Relaxed structures from a DFT study of an O vacancy holding one H in amorphous In-Ga-Zn oxide (In:Ga:Zn = 3:2:1)

They can include metastable forms and reference structures, such as a clean host or a free molecule. Learned potentials proposed many of the starting structures, and made any amorphous part.

A periodic cell (Ga24HIn36O101Zn12, charge +1), relaxed in r2SCAN:
174
Lattice="13.0718 0 0 0 13.0718 0 0 0 13.0718" pbc="T T T"
In 1.228 6.546 0.011
O 8.999 1.527 0.281
O 3.622 2.679 0.339
O 9.469 6.606 0.336
O 2.236 10.598 0.316
In 2.258 12.694 0.263
O 4.44 12.994 0.336
In 12.657 2.653 0.452
O 11.006 3.856 0.504
Ga 5.926 8.919 0.467
Ga 11.069 5.686 0.557
Zn 9.691 8.498 0.632
O 7.802 9.187 0.652
Zn 9.152 3.401 0.77
O 6.527 6.114 0.839
Ga 4.859 1.567 1.146
O 11.742 0.92 1.232
O 2.976 5.533 1.247
Ga 1.082 9.45 1.188
Ga 2.388 3.704 1.278
Ga 5.526 11.829 1.363
O 7.295 12.29 1.413
O 1.022 7.686 1.732
O 12.681 10.608 1.659
O 0.658 3.25 2.213
O 1.931 0.223 2.254
O 11.569 6.022 2.283
O 5.636 8.83 2.291
O 8.533 3.995 2.527
O 9.839 9.042 2.535
O 4.307 11.223 2.525
In 7.153 5.546 2.734
O 5.203 0.985 2.843
Ga 11.442 0.736 3.039
In 7.663 9.103 3.023
O 1.977 9.834 2.995
Zn 8.342 12.677 3.035
O 3.152 3.445 3.058
O 10.331 12.357 3.071
Ga 3.998 9.366 3.167
In 11.23 10.427 3.205
In 3.362 5.658 3.405
In 1.151 11.72 3.357
In 12.618 4.638 3.457
O 8.345 7.034 3.451
O 11.087 2.525 3.582
In 1.597 1.928 3.692
In 10.515 7.202 3.713
O 3.297 7.697 3.68
Ga 9.285 2.956 3.798
O 5.425 5.237 3.765
In 1.143 7.977 3.869
O 7.724 11.047 3.904
O 8.351 1.362 3.986
O 12.974 0.603 4.109
O 12.135 8.581 4.104
O 1.232 5.843 4.153
In 4.29 12.347 4.244
In 5.006 2.489 4.333
O 12.608 11.199 4.644
O 4.409 10.113 4.83
O 3.215 1.283 4.861
O 11.325 5.486 4.879
O 0.409 3.333 5.091
O 7.258 8.832 5.153
O 2.339 11.759 5.181
H 3.356 3.861 5.345
O 3.369 4.806 5.565
Zn 8.009 7.139 5.575
O 9.629 3.18 5.688
Ga 7.942 10.53 5.668
In 11.689 2.514 5.808
In 5.487 5.272 5.948
O 9.87 7.485 5.854
Zn 12.518 9.59 5.875
Zn 2.743 9.912 5.887
Ga 12.624 12.684 5.863
In 8.633 1.262 6.038
O 7.532 5.353 5.999
Zn 5.503 9.092 6.026
O 10.865 0.516 6.107
In 1.319 5.005 6.136
O 1.257 8.713 6.068
O 9.672 10.283 6.248
O 4.982 12.822 6.179
O 5.035 7.246 6.321
O 8.01 12.422 6.429
Ga 11.307 6.412 6.494
In 2.822 0.137 6.656
O 0.747 0.742 6.741
O 11.907 8.215 7.203
O 12.238 11.309 7.155
In 8.727 4.347 7.311
O 12.902 5.753 7.273
O 6.643 10.398 7.26
Ga 6.295 12.227 7.269
In 10.082 11.97 7.381
O 3.843 9.305 7.482
O 7.848 2.434 7.568
In 9.957 8.749 7.717
O 11.933 2.709 7.932
O 1.967 4.015 7.887
O 10.318 5.566 7.89
Ga 4.108 7.393 7.88
O 4.879 5.256 8.083
O 3.097 1.54 8.188
In 0.67 7.944 8.16
In 0.906 2.217 8.264
O 2.428 6.796 8.319
O 8.076 8.051 8.338
In 3.931 3.413 8.438
O 2.886 12.002 8.465
O 6.566 0.018 8.851
O 9.406 0.208 8.869
Ga 3.655 10.402 8.932
Ga 6.941 1.802 9.037
O 10.422 10.531 8.996
Ga 12.243 11.073 9.01
In 11.908 4.779 9.059
O 8.03 4.915 9.306
In 6.706 9.297 9.26
O 5.188 7.662 9.438
In 10.857 1.512 9.523
O 5.703 3.062 9.472
O 12.249 12.857 9.51
Zn 8.876 6.762 9.648
O 0.082 9.623 9.649
Ga 2.975 0.319 9.762
In 6.098 5.703 9.792
O 0.027 6.58 9.766
O 5.247 10.702 9.829
In 1.843 5.403 9.852
O 10.409 7.873 9.878
Zn 8.092 12.269 9.902
O 10.422 3.519 9.994
O 1.327 1.23 10.099
O 0.386 3.755 10.093
O 2.746 9.29 10.065
O 3.03 3.577 10.483
O 8.009 2.062 10.592
Ga 8.746 3.778 10.622
Zn 9.774 9.6 10.644
O 8.029 10.403 10.63
O 4.48 0.922 10.671
Zn 3.797 7.994 10.921
O 7.466 6.924 11.046
In 12.14 7.928 11.138
Ga 13.06 0.284 11.165
O 2.79 12.101 11.226
Ga 1.523 2.833 11.331
In 1.512 10.303 11.355
In 5.038 12.102 11.411
In 4.81 2.856 11.477
O 5.397 4.862 11.543
O 2.714 6.398 11.547
O 11.488 1.288 11.608
O 7.168 12.734 11.627
O 0.042 11.727 11.975
Ga 7.546 1.328 12.284
O 8.369 4.326 12.299
O 10.803 9.254 12.289
O 12.315 6.266 12.448
O 0.674 8.647 12.37
O 1.033 1.339 12.542
Ga 7.862 6.08 12.612
O 4.755 7.963 12.583
O 1.199 4.011 12.822
In 8.001 11.137 12.816
O 10.002 11.857 12.787
O 5.724 10.683 12.917
Ga 10.484 0.519 13.013
O 6.16 2.21 13.035
In 4.543 5.96 13.01
Zn 11.708 10.852 13.011

A periodic cell (Ga24HIn36O101Zn12, charge +1), relaxed in HSE06:
174
Lattice="13.0718 0 0 0 13.0718 0 0 0 13.0718" pbc="T T T"
In 1.242 6.61 0.017
O 8.995 1.526 0.252
O 3.624 2.679 0.349
O 9.482 6.587 0.326
O 2.183 10.645 0.316
In 2.273 12.724 0.271
O 4.44 13.004 0.35
In 12.666 2.637 0.473
O 11.027 3.851 0.501
Ga 5.929 8.943 0.477
Ga 11.088 5.678 0.556
Zn 9.673 8.484 0.63
O 7.799 9.207 0.645
Zn 9.172 3.393 0.77
O 6.54 6.042 0.85
O 11.719 0.923 1.223
Ga 4.87 1.581 1.152
O 2.982 5.534 1.239
Ga 1.06 9.485 1.2
Ga 2.386 3.709 1.275
Ga 5.524 11.841 1.373
O 7.293 12.272 1.43
O 12.646 10.603 1.633
O 1.022 7.72 1.73
O 0.645 3.254 2.223
O 1.906 0.221 2.257
O 11.569 6.019 2.283
O 5.653 8.849 2.298
O 8.519 3.966 2.536
O 9.84 9.033 2.542
O 4.322 11.226 2.545
O 5.202 0.994 2.844
In 7.158 5.524 2.751
Ga 11.446 0.72 3.034
In 7.671 9.094 3.037
O 1.969 9.852 2.994
O 3.125 3.463 3.056
O 10.342 12.34 3.074
Zn 8.35 12.653 3.056
Ga 4.006 9.364 3.173
In 11.24 10.419 3.188
In 3.368 5.658 3.401
O 8.351 7.02 3.442
In 1.172 11.73 3.387
In 12.638 4.663 3.452
O 11.059 2.486 3.591
O 3.288 7.697 3.638
In 1.595 1.933 3.687
In 10.526 7.207 3.709
Ga 9.267 2.922 3.804
O 5.43 5.302 3.786
In 1.151 7.983 3.864
O 7.749 11.018 3.921
O 8.334 1.34 4.021
O 12.974 0.61 4.111
O 12.141 8.586 4.089
O 1.24 5.851 4.151
In 4.281 12.334 4.258
In 5.016 2.449 4.376
O 12.613 11.207 4.628
O 3.201 1.256 4.843
O 4.399 10.098 4.838
O 11.345 5.503 4.861
O 0.387 3.333 5.079
O 7.258 8.818 5.16
O 2.351 11.754 5.201
H 3.389 3.883 5.319
O 3.366 4.819 5.56
Zn 8.031 7.126 5.557
O 9.624 3.174 5.689
Ga 7.944 10.512 5.686
In 11.676 2.509 5.791
O 9.881 7.481 5.85
Zn 12.527 9.586 5.864
Zn 2.743 9.903 5.91
Ga 12.626 12.686 5.861
In 5.469 5.31 5.957
O 7.505 5.363 6.032
Zn 5.502 9.083 6.026
O 10.87 0.515 6.121
In 8.647 1.253 6.061
In 1.313 4.976 6.117
O 1.257 8.697 6.052
O 4.988 12.829 6.166
O 9.657 10.273 6.292
O 4.992 7.26 6.351
O 8.02 12.419 6.434
Ga 11.315 6.407 6.481
In 2.831 0.144 6.66
O 0.764 0.73 6.735
O 12.238 11.306 7.137
O 11.904 8.206 7.191
O 6.63 10.407 7.25
In 8.719 4.348 7.306
O 12.926 5.768 7.254
Ga 6.303 12.239 7.255
In 10.099 11.957 7.392
O 3.823 9.32 7.518
O 7.852 2.44 7.565
In 9.974 8.741 7.732
O 11.958 2.699 7.909
O 1.958 4.006 7.868
O 10.341 5.519 7.851
Ga 4.094 7.421 7.92
O 4.882 5.252 8.091
In 0.65 7.914 8.148
O 3.103 1.55 8.184
In 0.917 2.206 8.244
O 2.427 6.825 8.398
O 8.09 8.093 8.371
In 3.908 3.433 8.451
O 2.905 12.022 8.474
O 6.57 0.039 8.827
O 9.424 0.196 8.864
Ga 6.922 1.822 9.024
In 11.916 4.756 9.026
Ga 3.663 10.426 8.959
O 10.465 10.526 8.999
Ga 12.28 11.07 8.996
O 8.035 4.924 9.302
In 6.706 9.33 9.257
In 10.875 1.497 9.494
O 5.676 3.061 9.472
O 5.208 7.669 9.451
O 12.278 12.871 9.456
O 0.134 9.612 9.591
Zn 8.849 6.793 9.683
Ga 2.976 0.335 9.767
In 6.096 5.694 9.796
O 13.069 6.566 9.759
O 5.269 10.74 9.827
In 1.819 5.417 9.888
O 10.414 7.867 9.877
Zn 8.077 12.294 9.902
O 10.424 3.494 9.952
O 1.324 1.246 10.091
O 0.385 3.773 10.086
O 2.811 9.342 10.146
O 3.011 3.584 10.485
O 7.99 2.069 10.573
Ga 8.759 3.768 10.598
Zn 9.782 9.613 10.634
O 8.034 10.419 10.624
O 4.476 0.928 10.681
Zn 3.819 7.986 10.946
Ga 13.052 0.269 11.14
O 7.453 6.886 11.072
In 12.134 7.912 11.139
O 2.782 12.127 11.24
Ga 1.502 2.825 11.319
In 1.505 10.314 11.359
In 5.028 12.114 11.421
In 4.79 2.861 11.477
O 5.359 4.867 11.533
O 11.472 1.251 11.574
O 2.699 6.409 11.566
O 7.156 12.743 11.635
O 13.043 11.674 11.859
Ga 7.539 1.347 12.264
O 8.397 4.304 12.281
O 10.789 9.228 12.28
O 0.658 8.662 12.358
O 1.008 1.3 12.529
O 12.345 6.277 12.47
Ga 7.873 6.04 12.625
O 4.776 7.947 12.617
O 1.193 3.956 12.825
In 7.991 11.153 12.818
O 9.984 11.855 12.79
O 5.71 10.698 12.924
Ga 10.476 0.515 12.992
O 6.149 2.214 13.018
In 4.563 5.954 13.03
Zn 11.688 10.835 12.981
